Relaxed crystal structures

Nb6AuCd (Pm-3), relaxed in r2SCAN:
{"group": "Pm-3", "cell": {"a": 5.249}, "sites": [["Au", "1a", 0, 0, 0], ["Cd", "1b", 0.5, 0.5, 0.5], ["Nb", "6f", 0.2459, 0, 0.5]]}

TiAu2Cd (Fm-3m), relaxed in PBE:
{"group": "Fm-3m", "cell": {"a": 6.616}, "sites": [["Ti", "4a", 0, 0, 0], ["Cd", "4b", 0.5, 0.5, 0.5], ["Au", "8c", 0.25, 0.25, 0.25]]}

SrCdPb6 (Fm-3m), relaxed in PBE:
{"group": "Fm-3m", "cell": {"a": 10.021}, "sites": [["Sr", "4a", 0, 0, 0], ["Cd", "4b", 0.5, 0.5, 0.5], ["Pb", "24d", 0, 0.25, 0.25]]}

Nb5Au2Cd (P4/mmm), relaxed in r2SCAN:
{"group": "P4/mmm", "cell": {"a": 3.342, "c": 13.075}, "sites": [["Cd", "1a", 0, 0, 0], ["Au", "2h", 0.5, 0.5, 0.1349], ["Nb", "2g", 0, 0, 0.2581], ["Nb", "2h", 0.5, 0.5, 0.374], ["Nb", "1b", 0, 0, 0.5]]}

SrLa5Cd2 (P4/mmm), relaxed in r2SCAN:
{"group": "P4/mmm", "cell": {"a": 3.919, "c": 17.965}, "sites": [["Sr", "1a", 0, 0, 0], ["Cd", "2h", 0.5, 0.5, 0.1198], ["La", "2g", 0, 0, 0.2235], ["La", "2h", 0.5, 0.5, 0.36], ["La", "1b", 0, 0, 0.5]]}

SrLa3Cd2 (P4/mmm), relaxed in PBEsol:
{"group": "P4/mmm", "cell": {"a": 3.861, "c": 12.671}, "sites": [["Sr", "1a", 0, 0, 0], ["Cd", "2h", 0.5, 0.5, 0.1666], ["La", "2g", 0, 0, 0.3125], ["La", "1d", 0.5, 0.5, 0.5]]}

SrLa3Cd2 (P4/mmm), relaxed in r2SCAN:
{"group": "P4/mmm", "cell": {"a": 3.953, "c": 12.843}, "sites": [["Sr", "1a", 0, 0, 0], ["Cd", "2h", 0.5, 0.5, 0.1672], ["La", "2g", 0, 0, 0.3103], ["La", "1d", 0.5, 0.5, 0.5]]}

SrLa4Cd2 (I4/mmm), relaxed in r2SCAN:
{"group": "I4/mmm", "cell": {"a": 3.939, "c": 30.896}, "sites": [["Sr", "2a", 0, 0, 0], ["Cd", "4e", 0, 0, 0.4304], ["La", "4e", 0, 0, 0.1292], ["La", "4e", 0, 0, 0.2911]]}
